Relaxed surfaces of InLaSrPt3Fe9Sb36 (P3)

Miller indices refer to the conventional cell with roughly a = 13.0 Å, c = 8.0 Å. A slab's termination, or an adsorbate's site, needn't be the most stable one. Unless it was free, the lattice is the bulk crystal's, which may come from another functional.

A (20-21) slab (27 Fe, 3 In, 3 La, 9 Pt, 108 Sb and 3 Sr atoms), relaxed in r2SCAN with the first 51 atoms held:
153
Lattice="13.0315 0 0 -6.5158 19.5322 0 0 0 28.1248" pbc="T T F"
Sb 11.842 3.205 12.426
Sb 5.31 9.75 12.43
Sb -1.227 16.287 12.426
Sb 9.831 1.088 12.514
Sb 9.765 5.368 12.523
La 6.516 6.456 12.483
Sb 3.28 7.626 12.51
Sb 3.234 11.901 12.529
Sr 0 13.06 12.549
Sb -3.249 14.157 12.519
Sb -3.303 18.426 12.52
In 6.516 19.508 12.504
Sb 7.74 3.236 12.609
Sb 1.207 9.778 12.609
Sb -5.319 16.308 12.612
Sb 2.267 2.127 13.948
Sb 7.604 12.056 13.946
Sb 5.464 1.058 14.049
Sb 4.318 4.315 14.01
Sb 1.079 5.559 14.001
Sb 8.804 8.666 13.961
Sb -2.182 10.849 14.015
Sb 5.464 14.072 14.022
Sb 2.315 15.198 13.964
Sb 4.357 17.371 14.01
Sb 1.081 18.574 13.98
Sb -1.054 7.56 14.074
Pt 0 3.249 14.822
Fe 6.513 3.26 14.812
Fe 3.28 6.506 14.799
Fe 9.746 6.501 14.807
Fe -0.003 9.775 14.812
Pt 6.516 9.764 14.825
Fe -3.269 13.012 14.832
Fe 3.272 13.015 14.827
Fe 6.522 16.244 14.839
Pt 0 16.268 14.82
Fe -3.242 19.528 14.831
Fe 3.244 19.525 14.835
Sb 11.955 0.937 15.63
Sb 8.711 2.186 15.635
Sb 7.567 5.44 15.598
Sb 2.15 8.644 15.635
Sb 1.054 11.961 15.622
Sb -4.332 15.184 15.629
Sb -5.466 18.468 15.553
Sb 10.756 4.361 15.693
Sb 5.433 7.46 15.665
Sb 4.203 10.831 15.677
Sb -1.088 13.97 15.699
Sb -2.288 17.366 15.687
In 6.797 13.67 7.603
Sb 5.457 3.298 7.749
Sb -0.972 9.9 7.737
Sb 7.543 9.785 7.848
Sb 1.13 16.338 7.849
Sb 5.352 16.394 7.766
Sb 3.344 1.186 7.853
Sb 1.197 3.233 7.862
Sb 3.314 5.32 7.903
Sb 3.303 14.271 7.903
Sb 3.226 18.448 7.891
Sb 9.836 7.924 8.02
Sb -3.295 11.706 8.048
Sr 0.09 6.536 8.075
La 6.58 0.045 8.249
Sb 8.829 2.198 9.145
Sb 2.343 8.72 9.17
Sb -4.199 15.218 9.194
Sb 7.537 5.609 9.356
Sb 0.998 12.123 9.403
Sb -5.49 18.655 9.479
Sb 10.806 4.3 9.552
Sb 5.489 7.512 9.597
Sb 4.292 10.828 9.554
Sb -1.016 14.049 9.618
Sb -2.239 17.313 9.566
Sb 12.002 1.016 9.713
Fe 3.319 0.004 10.137
Fe -0.022 3.267 10.144
Fe 9.804 6.523 10.136
Fe 9.768 0.015 10.211
Pt 6.54 3.265 10.226
Fe 3.309 6.519 10.216
Fe 6.482 9.736 10.169
Pt 0.026 9.76 10.236
Fe -3.219 13.023 10.187
Fe 3.254 13.019 10.157
Fe -0.033 16.303 10.167
Pt 6.526 16.289 10.21
Sb 2.18 2.171 10.931
Sb 8.691 8.707 10.942
Sb 7.557 11.985 10.865
Sb 2.194 15.226 10.914
Sb 4.211 4.316 10.99
Sb 1.089 5.447 11.023
Sb -2.281 10.835 11.037
Sb 5.446 13.968 10.961
Sb 4.224 17.366 11.019
Sb 1.096 18.449 11.04
Sb 5.43 0.994 11.095
Sb -1.059 7.466 11.093
Sr 6.496 0.036 17.039
Sb 5.239 3.284 16.963
Sb -1.223 9.717 16.969
La 6.5 12.986 16.999
Sb 5.27 16.267 16.971
Sb 3.242 1.135 17.078
Sb 3.186 5.41 17.068
Sb 9.801 7.596 17.069
Sb -3.265 11.856 17.079
Sb 3.255 14.127 17.074
Sb 3.234 18.391 17.082
Sb 1.206 3.277 17.176
Sb 7.753 9.728 17.172
Sb 1.226 16.259 17.179
In -0.095 6.482 17.26
Sb 7.58 5.532 18.644
Sb -5.442 18.551 18.604
Sb 11.998 1.005 18.681
Sb 8.811 2.153 18.697
Sb 10.833 4.299 18.735
Sb 5.478 7.532 18.722
Sb 2.276 8.655 18.662
Sb 4.323 10.808 18.743
Sb 1.074 12.052 18.651
Sb -1.042 14.037 18.729
Sb -4.219 15.168 18.708
Sb -2.179 17.323 18.746
Fe 3.289 0.072 19.303
Fe 0.081 3.245 19.344
Pt 6.437 3.194 19.289
Fe 3.25 6.398 19.315
Fe 9.784 6.592 19.312
Pt -0.079 9.736 19.314
Fe 6.603 9.77 19.318
Fe -3.287 12.891 19.295
Fe 3.296 13.096 19.296
Pt 6.445 16.218 19.289
Fe 0.095 16.269 19.337
Fe 3.238 19.402 19.306
Sb 1.031 5.46 19.996
Sb 7.538 11.975 20.02
Sb 1.028 18.479 20.031
Sb 2.179 2.142 20.103
Sb -1.058 7.426 20.12
Sb 8.684 8.662 20.116
Sb 5.477 13.922 20.129
Sb 2.191 15.169 20.111
Sb 5.47 0.9 20.152
Sb 4.224 4.322 20.178
Sb -2.288 10.853 20.217
Sb 4.245 17.351 20.2

A (20-21) slab (27 Fe, 3 In, 3 La, 9 Pt, 108 Sb and 3 Sr atoms), relaxed in r2SCAN with the first 51 atoms held:
153
Lattice="13.0315 0 0 -6.5158 19.5322 0 0 0 28.1248" pbc="T T F"
Sb 11.842 3.205 12.426
Sb 5.31 9.75 12.43
Sb -1.227 16.287 12.426
Sb 9.831 1.088 12.514
Sb 9.765 5.368 12.523
La 6.516 6.456 12.483
Sb 3.28 7.626 12.51
Sb 3.234 11.901 12.529
Sr 0 13.06 12.549
Sb -3.249 14.157 12.519
Sb -3.303 18.426 12.52
In 6.516 19.508 12.504
Sb 7.74 3.236 12.609
Sb 1.207 9.778 12.609
Sb -5.319 16.308 12.612
Sb 2.267 2.127 13.948
Sb 7.604 12.056 13.946
Sb 5.464 1.058 14.049
Sb 4.318 4.315 14.01
Sb 1.079 5.559 14.001
Sb 8.804 8.666 13.961
Sb -2.182 10.849 14.015
Sb 5.464 14.072 14.022
Sb 2.315 15.198 13.964
Sb 4.357 17.371 14.01
Sb 1.081 18.574 13.98
Sb -1.054 7.56 14.074
Pt 0 3.249 14.822
Fe 6.513 3.26 14.812
Fe 3.28 6.506 14.799
Fe 9.746 6.501 14.807
Fe -0.003 9.775 14.812
Pt 6.516 9.764 14.825
Fe -3.269 13.012 14.832
Fe 3.272 13.015 14.827
Fe 6.522 16.244 14.839
Pt 0 16.268 14.82
Fe -3.242 19.528 14.831
Fe 3.244 19.525 14.835
Sb 11.955 0.937 15.63
Sb 8.711 2.186 15.635
Sb 7.567 5.44 15.598
Sb 2.15 8.644 15.635
Sb 1.054 11.961 15.622
Sb -4.332 15.184 15.629
Sb -5.466 18.468 15.553
Sb 10.756 4.361 15.693
Sb 5.433 7.46 15.665
Sb 4.203 10.831 15.677
Sb -1.088 13.97 15.699
Sb -2.288 17.366 15.687
In 7.22 13.664 7.292
Sb 5.48 3.3 7.745
Sb -1.056 9.885 7.745
Sb 5.399 16.321 7.768
Sb 3.352 1.196 7.859
Sb 1.182 3.228 7.863
Sb 3.304 5.287 7.93
Sb 7.62 9.811 7.87
Sb -3.297 11.826 7.948
Sb 3.325 14.272 7.932
Sb 1.139 16.314 7.851
Sb 3.256 18.393 7.903
Sb 9.827 7.856 7.972
Sr 0.055 6.575 8.066
La 6.618 0.022 8.249
Sb 8.827 2.194 9.145
Sb 2.335 8.731 9.195
Sb -4.201 15.229 9.236
Sb 7.534 5.603 9.357
Sb 1 12.123 9.414
Sb 4.305 10.831 9.547
Sb -5.489 18.658 9.497
Sb 10.802 4.296 9.554
Sb 5.488 7.516 9.595
Sb -1.02 14.048 9.619
Sb -2.233 17.319 9.564
Sb 11.995 1.016 9.709
Fe 3.318 0.009 10.131
Fe -0.027 3.266 10.141
Fe 9.767 0.008 10.203
Pt 6.54 3.26 10.228
Fe 3.303 6.522 10.204
Fe 9.798 6.497 10.152
Fe 6.481 9.727 10.173
Pt 0.009 9.77 10.233
Fe -3.224 13.038 10.204
Fe 3.255 13.017 10.161
Fe -0.032 16.305 10.161
Pt 6.528 16.293 10.218
Sb 2.178 2.175 10.93
Sb 8.7 8.697 10.917
Sb 7.558 11.978 10.861
Sb 2.194 15.225 10.916
Sb 4.21 4.315 10.991
Sb 1.077 5.456 11.017
Sb -2.298 10.847 11.024
Sb 5.455 13.964 10.955
Sb 4.226 17.363 11.021
Sb 1.097 18.445 11.045
Sb 5.433 0.99 11.092
Sb -1.074 7.473 11.095
Sr 6.496 0.037 17.043
Sb 5.237 3.284 16.964
Sb -1.227 9.721 16.966
La 6.493 12.985 16.999
Sb 5.268 16.267 16.971
Sb 3.241 1.134 17.08
Sb 3.189 5.408 17.069
Sb 9.808 7.592 17.071
Sb -3.267 11.861 17.08
Sb 3.255 14.128 17.075
Sb 3.234 18.392 17.083
Sb 1.208 3.277 17.175
Sb 7.758 9.729 17.17
Sb 1.228 16.26 17.178
In -0.076 6.492 17.26
Sb 7.575 5.533 18.644
Sb -5.446 18.552 18.609
Sb 11.997 1.009 18.682
Sb 8.809 2.154 18.697
Sb 10.834 4.302 18.731
Sb 5.476 7.535 18.719
Sb 2.276 8.658 18.666
Sb 4.322 10.812 18.748
Sb 1.07 12.053 18.652
Sb -1.043 14.042 18.729
Sb -4.222 15.169 18.706
Sb -2.179 17.326 18.745
Fe 3.282 0.073 19.306
Fe 0.079 3.246 19.339
Pt 6.433 3.195 19.287
Fe 3.248 6.399 19.313
Fe 9.778 6.589 19.315
Pt -0.081 9.735 19.309
Fe 6.6 9.775 19.311
Fe -3.289 12.895 19.297
Fe 3.291 13.098 19.296
Pt 6.442 16.218 19.286
Fe 0.094 16.274 19.332
Fe 3.237 19.405 19.307
Sb 1.029 5.461 19.999
Sb 7.535 11.978 20.023
Sb 1.027 18.483 20.037
Sb 5.465 0.903 20.15
Sb 2.171 2.143 20.109
Sb -1.06 7.426 20.114
Sb 8.678 8.665 20.115
Sb 5.474 13.926 20.13
Sb 2.185 15.17 20.118
Sb 4.222 4.324 20.182
Sb -2.296 10.848 20.209
Sb 4.239 17.351 20.199

A (20-21) slab (27 Fe, 3 In, 3 La, 9 Pt, 108 Sb and 3 Sr atoms), relaxed in r2SCAN with the first 51 atoms held:
153
Lattice="13.0315 0 0 -6.5158 19.5322 0 0 0 28.1231" pbc="T T F"
Sb 8.804 2.161 12.441
Sb 7.604 5.55 12.426
Sb 2.315 8.692 12.444
Sb -4.249 15.154 12.428
Sb 10.849 4.343 12.494
Sb 5.464 7.567 12.502
Sb 4.357 10.866 12.49
Sb 1.081 12.068 12.46
Sb -1.051 14.085 12.529
Sb -2.197 17.342 12.49
Sb -5.437 18.586 12.48
Sb 11.978 1.054 12.554
Fe 3.28 0.001 13.279
Fe -0.003 3.27 13.291
Pt 6.516 3.259 13.305
Fe 3.272 6.509 13.307
Fe 9.762 6.506 13.311
Fe 6.522 9.739 13.319
Pt 0 9.762 13.3
Fe -3.242 13.022 13.311
Fe 3.244 13.019 13.314
Fe -0.003 16.286 13.291
Pt 6.516 16.275 13.301
Fe 3.23 19.527 13.287
Sb 7.566 11.962 14.033
Sb 5.433 0.954 14.145
Sb 2.15 2.138 14.114
Sb 1.054 5.455 14.101
Sb 8.7 8.678 14.109
Sb 5.439 13.963 14.109
Sb 2.195 15.212 14.114
Sb 1.051 18.467 14.078
Sb 4.203 4.325 14.156
Sb -1.088 7.464 14.179
Sb -2.288 10.86 14.166
Sb 4.24 17.388 14.173
Sb 11.842 3.205 15.511
Sb 5.31 9.75 15.515
Sb -1.227 16.287 15.511
Sb 9.831 1.088 15.599
Sb 9.765 5.368 15.608
La 6.516 6.456 15.568
Sb 3.28 7.626 15.595
Sb 3.234 11.901 15.614
Sr 0 13.06 15.635
Sb -3.249 14.157 15.604
Sb -3.303 18.426 15.605
In 6.516 19.508 15.59
Sb 7.74 3.236 15.694
Sb 1.207 9.778 15.694
Sb -5.319 16.308 15.698
Sb 2.276 2.159 7.91
Sb 8.813 8.683 7.927
Sb 2.286 15.206 7.944
Sb 4.335 4.345 8.009
Sb 1.05 5.596 7.991
Sb -2.174 10.866 8.024
Sb 7.571 12.102 7.994
Sb 4.337 17.39 8.011
Sb 1.045 18.625 7.969
Sb 5.492 1.04 8.086
Sb -1.019 7.546 8.108
Sb 5.485 14.073 8.125
Fe 3.29 0.121 8.825
Fe 6.429 3.244 8.795
Pt 0.079 3.298 8.828
Fe 3.235 6.416 8.822
Fe 9.797 6.626 8.818
Fe -0.087 9.758 8.797
Pt 6.593 9.795 8.812
Fe -3.272 12.945 8.805
Fe 3.269 13.135 8.809
Pt 0.078 16.336 8.839
Fe 6.432 16.288 8.778
Fe 3.22 19.453 8.831
Sb 8.698 2.199 9.37
Sb 10.742 4.354 9.434
Sb 7.558 5.48 9.379
Sb 2.198 8.712 9.389
Sb 1.037 11.998 9.423
Sb -4.331 15.222 9.396
Sb -2.297 17.373 9.407
Sb -5.477 18.521 9.431
Sb 11.958 0.971 9.509
Sb 5.447 7.47 9.463
Sb 4.231 10.863 9.453
Sb -1.065 13.998 9.491
Sb 5.297 3.264 10.945
In 6.57 12.991 10.851
Sb 5.315 16.244 10.946
Sb 3.282 1.135 11.04
Sb 9.782 7.66 11.046
Sb -1.245 9.792 10.951
Sb 3.277 18.395 11.045
Sb 3.267 5.39 11.052
Sr 0.023 6.536 11.125
Sb -3.29 11.93 11.05
Sb 3.335 14.116 11.054
La 0.023 19.47 11.076
Sb 1.252 3.257 11.152
Sb 7.745 9.797 11.159
Sb 1.271 16.245 11.158
Sb 7.608 12.031 16.996
Sb 5.457 1.039 17.14
Sb 2.265 2.164 17.074
Sb 1.041 5.567 17.141
Sb 8.811 8.684 17.107
Sb 5.424 14.089 17.053
Sb 2.317 15.197 17.13
Sb 1.08 18.537 17.066
Sb 4.329 4.288 17.171
Sb -1.06 7.551 17.247
Sb -2.192 10.839 17.225
Sb 4.339 17.336 17.194
Pt -0.03 3.242 17.895
Fe 9.72 6.493 17.909
Pt 6.498 9.758 17.894
Fe 3.251 12.991 17.908
Pt -0.011 16.247 17.901
Fe 3.257 -0.002 17.962
Fe 6.544 3.241 17.951
Fe 3.258 6.489 17.956
Fe 0.029 9.782 17.967
Fe -3.308 13.024 17.981
Fe 6.547 16.24 17.966
Fe 3.217 19.512 17.997
Sb -5.495 18.506 18.413
Sb 7.531 5.493 18.509
Sb 1.043 12.001 18.512
Sb 12.016 0.871 18.65
Sb 8.749 2.2 18.562
Sb 2.184 8.671 18.58
Sb -4.264 15.247 18.558
Sb 5.505 7.404 18.695
Sb -1.02 13.902 18.758
Sb 10.705 4.304 18.898
Sb 4.185 10.789 18.974
Sb -2.298 17.316 18.97
La 6.421 12.954 19.84
Sb 3.257 1.365 20.059
Sb 3.152 5.188 20.105
Sr 0.02 19.444 20.093
Sb 9.747 7.73 20.19
Sb -3.363 11.783 20.243
Sb 3.272 14.115 20.23
Sb 3.251 18.239 20.249
Sb 5.446 3.303 20.284
Sb -1.17 9.742 20.256
Sb 5.419 16.217 20.279
Sb 0.985 3.216 20.374
Sb 7.555 9.718 20.381
Sb 1.129 16.144 20.362
In -0.844 6.025 20.835

A (20-21) slab (27 Fe, 3 In, 3 La, 9 Pt, 108 Sb and 3 Sr atoms), relaxed in r2SCAN with the first 51 atoms held:
153
Lattice="13.0315 0 0 -6.5158 19.5322 0 0 0 28.1231" pbc="T T F"
Sb 8.804 2.161 12.441
Sb 7.604 5.55 12.426
Sb 2.315 8.692 12.444
Sb -4.249 15.154 12.428
Sb 10.849 4.343 12.494
Sb 5.464 7.567 12.502
Sb 4.357 10.866 12.49
Sb 1.081 12.068 12.46
Sb -1.051 14.085 12.529
Sb -2.197 17.342 12.49
Sb -5.437 18.586 12.48
Sb 11.978 1.054 12.554
Fe 3.28 0.001 13.279
Fe -0.003 3.27 13.291
Pt 6.516 3.259 13.305
Fe 3.272 6.509 13.307
Fe 9.762 6.506 13.311
Fe 6.522 9.739 13.319
Pt 0 9.762 13.3
Fe -3.242 13.022 13.311
Fe 3.244 13.019 13.314
Fe -0.003 16.286 13.291
Pt 6.516 16.275 13.301
Fe 3.23 19.527 13.287
Sb 7.566 11.962 14.033
Sb 5.433 0.954 14.145
Sb 2.15 2.138 14.114
Sb 1.054 5.455 14.101
Sb 8.7 8.678 14.109
Sb 5.439 13.963 14.109
Sb 2.195 15.212 14.114
Sb 1.051 18.467 14.078
Sb 4.203 4.325 14.156
Sb -1.088 7.464 14.179
Sb -2.288 10.86 14.166
Sb 4.24 17.388 14.173
Sb 11.842 3.205 15.511
Sb 5.31 9.75 15.515
Sb -1.227 16.287 15.511
Sb 9.831 1.088 15.599
Sb 9.765 5.368 15.608
La 6.516 6.456 15.568
Sb 3.28 7.626 15.595
Sb 3.234 11.901 15.614
Sr 0 13.06 15.635
Sb -3.249 14.157 15.604
Sb -3.303 18.426 15.605
In 6.516 19.508 15.59
Sb 7.74 3.236 15.694
Sb 1.207 9.778 15.694
Sb -5.319 16.308 15.698
Sb 2.283 2.163 7.915
Sb 8.813 8.68 7.92
Sb 2.289 15.206 7.944
Sb 4.342 4.342 8.007
Sb 1.051 5.596 7.994
Sb -2.169 10.863 8.016
Sb 7.572 12.1 8
Sb 4.341 17.389 8.005
Sb 1.049 18.62 7.966
Sb 5.494 1.036 8.081
Sb -1.019 7.546 8.106
Sb 5.485 14.069 8.117
Fe 3.291 0.118 8.823
Fe 6.43 3.239 8.801
Pt 0.08 3.299 8.832
Fe 3.24 6.416 8.819
Fe 9.798 6.623 8.818
Fe -0.086 9.755 8.801
Pt 6.595 9.792 8.814
Fe -3.267 12.944 8.803
Fe 3.269 13.131 8.808
Pt 0.08 16.336 8.842
Fe 6.432 16.284 8.782
Fe 3.224 19.451 8.83
Sb 8.699 2.195 9.364
Sb 10.742 4.353 9.432
Sb 7.56 5.475 9.38
Sb 2.198 8.711 9.388
Sb 1.038 11.993 9.421
Sb -4.33 15.221 9.395
Sb -2.295 17.372 9.409
Sb -5.478 18.518 9.428
Sb 11.96 0.971 9.506
Sb 5.451 7.469 9.462
Sb 4.233 10.862 9.454
Sb -1.062 13.996 9.487
In 6.571 13.002 10.845
Sb 5.294 3.263 10.946
Sb 5.312 16.244 10.946
Sb 3.283 1.132 11.039
Sb 9.78 7.661 11.045
Sb -1.248 9.795 10.951
Sb -3.291 11.929 11.049
Sb 3.278 18.395 11.044
Sb 3.265 5.391 11.051
Sr 0.021 6.54 11.124
Sb 3.334 14.115 11.052
La 0.03 19.473 11.07
Sb 1.254 3.256 11.153
Sb 7.747 9.795 11.158
Sb 1.273 16.245 11.157
Sb 7.61 12.03 16.993
Sb 5.451 1.044 17.14
Sb 2.274 2.159 17.089
Sb 1.049 5.564 17.143
Sb 8.813 8.683 17.106
Sb 5.426 14.087 17.054
Sb 2.316 15.197 17.127
Sb 1.075 18.539 17.069
Sb 4.325 4.294 17.189
Sb -1.056 7.547 17.247
Sb -2.191 10.837 17.221
Sb 4.339 17.332 17.192
Pt -0.024 3.24 17.898
Fe 3.262 6.503 17.949
Fe 9.722 6.491 17.913
Pt 6.502 9.76 17.894
Fe 3.253 12.991 17.914
Pt -0.012 16.245 17.899
Fe 6.546 3.244 17.95
Fe 0.032 9.783 17.97
Fe -3.309 13.021 17.98
Fe 6.547 16.237 17.971
Fe -3.261 19.52 17.952
Fe 3.217 19.51 17.998
Sb -5.491 18.5 18.415
Sb 7.532 5.489 18.511
Sb 1.043 12.003 18.514
Sb 12.012 0.868 18.616
Sb 8.744 2.2 18.563
Sb 2.188 8.673 18.579
Sb -4.262 15.244 18.556
Sb 5.509 7.406 18.694
Sb -1.02 13.901 18.767
Sb 10.705 4.299 18.887
Sb 4.19 10.791 18.971
Sb -2.297 17.317 18.963
La 6.429 12.949 19.838
Sb 3.249 1.301 20.114
Sb 3.162 5.24 20.142
Sr -0.004 19.471 20.102
Sb 9.758 7.725 20.187
Sb -1.174 9.747 20.248
Sb -3.359 11.788 20.242
Sb 3.269 14.126 20.226
Sb 3.239 18.233 20.24
Sb 5.399 3.288 20.272
Sb 5.416 16.222 20.277
Sb 1.033 3.236 20.367
Sb 7.558 9.714 20.381
Sb 1.111 16.143 20.364
In -0.806 5.976 20.818

A (11-20) slab (18 Fe, 2 In, 2 La, 6 Pt, 72 Sb and 2 Sr atoms), relaxed in r2SCAN with the first 37 atoms held:
102
Lattice="7.9709 0 0 0 22.5713 0 0 0 27.7404" pbc="T T F"
Pt 3.98 0 12.177
In 7.941 0 12.177
Fe 1.331 3.779 12.18
Sr 2.705 7.524 12.177
Pt 6.634 7.524 12.177
Fe 3.984 11.3 12.18
Pt 1.329 15.048 12.177
La 5.247 15.048 12.177
Fe 6.626 18.78 12.172
Sb 7.067 3.101 13.231
Sb 1.746 10.651 13.229
Sb 4.382 18.192 13.229
Sb 5.267 5.478 13.266
Sb 7.905 13.03 13.261
Sb 2.56 20.576 13.254
Sb 2.56 1.93 13.367
Sb 5.267 9.489 13.405
Sb 7.905 16.994 13.383
Sb 7.067 20.108 14.336
Sb 1.746 5.05 14.36
Sb 4.382 12.564 14.375
Sb 0.06 7.451 14.466
Sb 2.692 14.969 14.49
Sb 5.392 22.503 14.453
Sb 0.883 0.635 15.378
Sb 4.382 3.101 15.444
Fe 3.984 5.633 15.447
Sb 3.582 8.183 15.426
Fe 1.331 9.398 15.419
Fe 6.626 13.186 15.413
Sb 6.217 15.701 15.413
Fe 3.984 16.924 15.421
Fe 1.331 20.679 15.449
Fe 6.626 1.891 15.463
Sb 7.067 10.648 15.481
Sb 1.746 18.156 15.46
Sb 5.267 18.89 16.378
Sb 4.521 1.384 7.882
Sb 2.811 3.754 7.936
Sb 7.171 8.913 7.864
Sb 5.464 11.284 7.91
Sb 1.846 16.438 7.883
Sb 0.152 18.816 7.927
Sb 0.796 11.863 8.93
Sb 6.136 4.363 8.957
Sb 1.959 7.039 9.034
Sb 4.599 14.549 9.025
Sb 3.495 19.397 8.957
Fe 6.645 1.928 9.08
Fe 4 5.622 9.088
Fe 1.332 9.436 9.088
Fe 6.645 13.141 9.101
Fe 3.981 16.947 9.104
Fe 1.357 20.655 9.09
Sb 7.309 22.108 9.189
Sb 2.678 0.117 9.797
Sb 5.334 7.641 9.788
Sb 0.006 15.149 9.803
Sb 0.989 2.512 9.944
Sb 3.645 10.047 9.926
Sb 6.292 17.553 9.93
Sb 0.088 5.61 10.867
Sb 2.737 13.125 10.864
Sb 5.399 20.645 10.899
Sb 5.348 2.021 11.131
Sb 3.556 4.356 11.144
Sb 0.023 9.547 11.123
Sb 6.198 11.883 11.145
Sb 2.653 17.091 11.122
Sb 0.867 19.435 11.155
Sb 7.908 3.826 16.326
Sb 6.216 6.272 16.419
Sb 2.524 11.348 16.391
Sb 0.866 13.69 16.515
Sb 3.57 21.285 16.467
Sb 2.707 1.829 17.605
Sb 2.711 5.848 17.647
Sb 5.429 9.333 17.562
Sb 5.419 13.321 17.611
Sb 0.076 16.893 17.591
Sb 6.272 0.675 17.712
Sb 0.932 8.281 17.716
Sb 3.628 15.68 17.693
Sb 0.104 20.867 17.67
La 5.355 3.886 18.41
Pt 1.23 3.794 18.599
Fe 6.612 7.338 18.582
Fe 1.317 14.917 18.593
Pt 6.558 18.847 18.641
Fe 3.95 22.431 18.621
Pt 3.954 11.281 18.652
Sr 2.687 18.851 18.671
Sb 0.085 5.831 19.743
Sb 2.486 13.175 19.692
Sb 7.083 14.524 19.746
Sb 4.414 6.953 19.787
Sb 5.382 20.893 19.769
Sb 1.747 22.09 19.82
Sb 7.902 1.893 19.913
Sb 2.621 9.315 19.875
Sb 5.281 16.881 19.895
In 6.036 11.676 20.414

A (10-11) slab (18 Fe, 2 In, 2 La, 6 Pt, 72 Sb and 2 Sr atoms), relaxed in r2SCAN with the first 44 atoms held:
102
Lattice="13.0315 0 0 -6.5158 13.8167 0 0 0 29.778" pbc="T T F"
Sb 4.318 3.572 12.148
Sb 5.31 9.223 12.471
Sb 5.439 13.664 12.549
Pt 0 2.296 12.558
Fe 6.513 2.31 12.552
Sb 1.079 4.748 12.554
Sb 1.207 9.19 12.649
Sb 8.711 1.023 12.97
Sb -1.054 6.61 13.291
Sb 3.234 11.218 13.28
Fe 3.28 5.375 13.623
Fe 9.746 5.367 13.629
Sb 8.804 7.691 13.553
Sr 0 12.304 13.686
Sb 10.756 3.055 13.75
Sb 7.567 4.104 14.02
Sb -3.249 13.349 14.023
Sb -2.182 9.731 14.331
Sb 5.289 1.571 14.646
Pt 6.516 8.438 14.733
Fe -0.003 8.453 14.724
Sb 7.604 10.892 14.668
Sb 1.197 1.528 14.828
Sb 5.433 5.986 14.757
Sb 2.15 7.112 15.123
Sb 3.212 3.556 15.447
Sb 5.464 12.767 15.412
Sb 8.831 0.031 15.733
In 0 4.581 15.793
Fe -3.269 11.498 15.822
Fe 3.272 11.502 15.819
Sb 4.203 9.16 15.892
Sb 9.831 5.626 16.172
Sb 1.054 10.243 16.216
Sb 10.873 2.065 16.501
Sb -1.19 7.652 16.795
Fe 0.006 0.726 16.906
Pt 6.516 0.754 16.896
Sb 7.597 3.209 16.873
Sb 7.74 7.621 16.979
Sb -1.088 12.112 16.959
Sb -4.332 13.28 17.298
Sb 5.464 5.087 17.61
Sb -3.267 9.659 17.608
Sb 7.962 7.102 7.567
Sb -1.86 5.411 8.046
Fe 0.022 3.971 8.409
Sb 2.111 2.698 8.643
Sb 5.569 8.064 8.968
Pt 7.02 5.184 9.074
Sb 2.244 9.186 9.22
In 6.169 13.443 9.239
Sb 4.379 4.707 9.325
Fe 9.657 6.711 9.376
Fe 3.335 6.985 9.433
Sb 9.743 0.957 9.527
Sb 1.117 5.736 9.716
Sb 4.282 11.117 10.006
Sb -1.212 2.968 10.269
Sb 7.718 3.001 10.426
Sb -1.123 7.557 10.386
Fe 6.442 9.874 10.444
Sb 0.995 12.416 10.449
Pt 0.043 9.969 10.462
Sb 8.69 8.703 10.631
Sb 9.772 4.946 11.148
Sb 5.469 0.401 11.196
Sb 2.257 1.544 11.307
Sb -2.304 10.733 11.429
Fe 3.24 13.038 11.426
La 6.587 6.197 11.643
Fe -3.249 13.071 11.57
Sb -5.457 11.817 11.723
Sb 3.284 7.203 11.88
La 6.423 10.675 17.776
Sb 2.273 6.136 17.932
Fe 3.272 3.799 18.021
Fe 9.759 3.831 18.035
Sb 1.039 2.686 18.114
Sb 4.245 1.407 18.296
Sb 3.285 11.872 18.347
Sb 4.364 8.079 18.682
Sb -0.988 4.44 18.939
Sb 11.885 0.06 19.048
Pt 0.004 6.928 19.084
Fe 6.572 6.878 19.094
Sb 1.078 9.392 19.117
Sb 1.169 13.779 19.175
Sb 8.794 5.729 19.375
Sb -1.191 11.183 19.748
Sb 9.772 1.982 19.822
Fe -3.342 9.913 20.036
Fe 3.436 9.924 19.959
Sr 6.498 3.16 20.098
Sb -4.675 12.022 20.163
Sb -2.289 7.69 20.255
Sb 3.247 4.384 20.503
Sb 7.483 8.791 20.47
Sb 5.527 10.746 21.103
Sb 5.417 6.215 21.318
Sb 1.147 6.174 21.394
Sb 3.267 8.195 21.741
